Relaxed surfaces of ZrNiAl (P-62m)

Miller indices refer to the conventional cell with roughly a = 6.9 Å, c = 3.5 Å. A slab's termination, or an adsorbate's site, needn't be the most stable one. Unless it was free, the lattice is the bulk crystal's, which may come from another functional.

A (11-21) slab (12 Al, 12 Ni and 12 Zr atoms), relaxed in r2SCAN with the first 18 atoms held:
36
Lattice="7.7109 0 0 -1.5081 7.562 0 0 0 23.5679" pbc="T T F"
Ni 5.42 0.341 9.945
Ni -0.726 5.382 9.945
Zr 5.645 3.035 10.167
Zr 1.872 6.13 10.167
Al 3.109 1.46 10.551
Al 0.824 3.335 10.551
Zr 0.307 0.375 10.724
Ni 3.13 3.816 11.168
Al 4.674 5.698 11.178
Ni 6.985 2.249 12.39
Ni 0.839 7.29 12.39
Zr 4.945 0.475 12.612
Zr -0.501 4.943 12.612
Al 4.674 3.368 12.996
Al 2.389 5.243 12.996
Zr 1.872 2.282 13.169
Al 0.036 0.044 13.623
Ni 4.695 5.723 13.613
Ni 5.478 3.352 7.727
Ni 2.216 6.028 7.727
Zr 4.08 1.102 7.847
Zr 0.283 4.217 7.847
Al 7.018 1.347 8.032
Al -0.052 7.146 8.032
Zr 4.907 5.982 8.393
Al 3.087 3.764 8.56
Ni 1.567 1.91 8.723
Ni 3.893 1.648 14.819
Ni 0.855 4.14 14.819
Zr 6.509 2.4 15.029
Zr 1.081 6.853 15.029
Zr 3.444 4.199 15.515
Al 6.289 5.283 15.517
Al 3.951 7.201 15.517
Ni 0.103 0.125 15.916
Al 1.602 1.953 16.007

A (11-21) slab (12 Al, 12 Ni and 12 Zr atoms), relaxed in r2SCAN with the first 18 atoms held:
36
Lattice="7.7109 0 0 -1.5081 7.562 0 0 0 23.5679" pbc="T T F"
Ni 5.478 3.352 6.477
Ni 2.216 6.028 6.477
Zr 4.08 1.102 6.597
Zr 0.283 4.217 6.597
Al 7.018 1.347 6.782
Al -0.052 7.146 6.782
Zr 4.907 5.982 7.143
Al 3.087 3.764 7.31
Ni 1.567 1.91 7.473
Ni 5.42 0.341 8.695
Ni -0.726 5.382 8.695
Zr 5.645 3.035 8.917
Zr 1.872 6.13 8.917
Al 3.109 1.46 9.301
Al 0.824 3.335 9.301
Zr 0.307 0.375 9.474
Ni 3.13 3.816 9.918
Al 4.674 5.698 9.928
Ni 7.031 2.333 11.23
Ni 0.912 7.352 11.23
Zr 5.006 0.529 11.373
Zr -0.46 5.013 11.373
Al 4.717 3.452 11.767
Al 2.463 5.301 11.767
Zr 1.947 2.373 11.863
Al 0.115 0.14 12.339
Ni 4.783 5.831 12.36
Ni 3.857 1.612 13.541
Ni 0.827 4.098 13.541
Zr 6.46 2.358 13.825
Zr 1.05 6.796 13.825
Zr 3.427 4.178 14.269
Al 6.267 5.196 14.268
Al 3.87 7.163 14.268
Ni 0.028 0.034 14.62
Al 1.552 1.892 14.681

A (11-21) slab (12 Al, 12 Ni and 12 Zr atoms), relaxed in r2SCAN with the first 18 atoms held:
36
Lattice="7.7109 0 0 -1.5081 7.562 0 0 0 23.5679" pbc="T T F"
Al 1.602 1.953 6.311
Ni 0.103 0.125 6.401
Zr 3.444 4.199 6.803
Al 6.289 5.283 6.801
Al 3.951 7.201 6.801
Zr 6.509 2.4 7.289
Zr 1.081 6.853 7.289
Ni 3.893 1.648 7.499
Ni 0.855 4.14 7.499
Al 0.036 0.044 8.695
Ni 4.695 5.723 8.705
Zr 1.872 2.282 9.149
Al 4.674 3.368 9.322
Al 2.389 5.243 9.322
Zr 4.945 0.475 9.706
Zr -0.501 4.943 9.706
Ni 6.985 2.249 9.928
Ni 0.839 7.29 9.928
Al 4.65 5.669 11.085
Ni 3.116 3.799 11.211
Zr 0.28 0.341 11.632
Al 3.068 1.432 11.754
Al 0.805 3.289 11.754
Zr 5.624 2.975 12.166
Zr 1.818 6.097 12.166
Ni 5.364 0.302 12.401
Ni -0.753 5.32 12.401
Ni 1.521 1.854 13.604
Al 3.043 3.71 13.782
Zr 4.857 5.921 13.886
Al 6.968 1.283 14.313
Al -0.104 7.085 14.313
Zr 4.022 1.055 14.479
Zr 0.248 4.151 14.479
Ni 5.436 3.3 14.602
Ni 2.173 5.976 14.602

A (11-21) slab with F added as an adsorbate (12 Al, 1 F, 12 Ni and 12 Zr atoms), relaxed in r2SCAN with the first 18 atoms held:
37
Lattice="7.7109 0 0 -1.5081 7.562 0 0 0 23.5679" pbc="T T F"
Ni 5.478 3.352 6.477
Ni 2.216 6.028 6.477
Zr 4.08 1.102 6.597
Zr 0.283 4.217 6.597
Al 7.018 1.347 6.782
Al -0.052 7.146 6.782
Zr 4.907 5.982 7.143
Al 3.087 3.764 7.31
Ni 1.567 1.91 7.473
Ni 5.42 0.341 8.695
Ni -0.726 5.382 8.695
Zr 5.645 3.035 8.917
Zr 1.872 6.13 8.917
Al 3.109 1.46 9.301
Al 0.824 3.335 9.301
Zr 0.307 0.375 9.474
Ni 3.13 3.816 9.918
Al 4.674 5.698 9.928
Ni 7.016 2.316 11.214
Ni 0.896 7.344 11.215
Zr 5.003 0.516 11.365
Zr -0.478 4.987 11.402
Al 4.707 3.42 11.739
Al 2.45 5.296 11.754
Zr 1.916 2.363 11.865
Al 0.082 0.138 12.333
Ni 4.783 5.753 12.423
Ni 3.868 1.639 13.501
Ni 0.829 4.164 13.544
Zr 6.47 2.409 13.843
Zr 1.103 6.867 13.803
Zr 3.444 4.179 14.255
Al 6.383 5.384 14.284
Al 3.953 7.225 14.257
Ni 0.082 0.162 14.617
Al 1.587 1.977 14.694
F 5.516 3.983 15.262

A (11-21) slab with F added as an adsorbate (12 Al, 1 F, 12 Ni and 12 Zr atoms), relaxed in r2SCAN with the first 18 atoms held:
37
Lattice="7.7109 0 0 -1.5081 7.562 0 0 0 23.5679" pbc="T T F"
Al 1.602 1.953 6.311
Ni 0.103 0.125 6.401
Zr 3.444 4.199 6.803
Al 6.289 5.283 6.801
Al 3.951 7.201 6.801
Zr 6.509 2.4 7.289
Zr 1.081 6.853 7.289
Ni 3.893 1.648 7.499
Ni 0.855 4.14 7.499
Al 0.036 0.044 8.695
Ni 4.695 5.723 8.705
Zr 1.872 2.282 9.149
Al 4.674 3.368 9.322
Al 2.389 5.243 9.322
Zr 4.945 0.475 9.706
Zr -0.501 4.943 9.706
Ni 6.985 2.249 9.928
Ni 0.839 7.29 9.928
Al 4.638 5.684 11.131
Ni 3.08 3.783 11.229
Zr 0.321 0.314 11.598
Al 3.115 1.412 11.748
Al 0.777 3.277 11.769
Zr 5.596 3.04 12.134
Zr 1.844 6.09 12.186
Ni 5.419 0.345 12.379
Ni -0.767 5.33 12.426
Ni 1.671 1.916 13.578
Al 3.123 3.777 13.824
Zr 4.858 6.054 14.027
Al 7.122 1.47 14.141
Al -0.036 7.166 14.283
Zr 4.173 1.079 14.495
Ni 5.502 3.378 14.545
Zr 0.303 4.256 14.474
Ni 2.126 5.942 14.692
F 3.701 7.068 15.649

A (11-21) slab with F added as an adsorbate (12 Al, 1 F, 12 Ni and 12 Zr atoms), relaxed in r2SCAN with the first 18 atoms held:
37
Lattice="7.7109 0 0 -1.5081 7.562 0 0 0 23.5679" pbc="T T F"
Al 1.602 1.953 6.311
Ni 0.103 0.125 6.401
Zr 3.444 4.199 6.803
Al 6.289 5.283 6.801
Al 3.951 7.201 6.801
Zr 6.509 2.4 7.289
Zr 1.081 6.853 7.289
Ni 3.893 1.648 7.499
Ni 0.855 4.14 7.499
Al 0.036 0.044 8.695
Ni 4.695 5.723 8.705
Zr 1.872 2.282 9.149
Al 4.674 3.368 9.322
Al 2.389 5.243 9.322
Zr 4.945 0.475 9.706
Zr -0.501 4.943 9.706
Ni 6.985 2.249 9.928
Ni 0.839 7.29 9.928
Al 4.628 5.646 11.098
Ni 3.079 3.768 11.195
Zr 0.278 0.318 11.605
Al 3.057 1.409 11.753
Al 0.768 3.289 11.804
Zr 5.609 2.975 12.141
Zr 1.793 6.071 12.157
Ni 5.347 0.281 12.399
Ni -0.804 5.303 12.465
Ni 1.561 1.864 13.611
Al 3.068 3.736 13.746
Zr 4.869 5.96 13.898
Al 6.993 1.312 14.242
Al -0.07 7.092 14.242
Zr 4.041 1.086 14.473
Ni 5.469 3.339 14.52
Ni 2.199 6.009 14.557
Zr 0.348 4.093 14.795
F 0.329 4.05 16.708
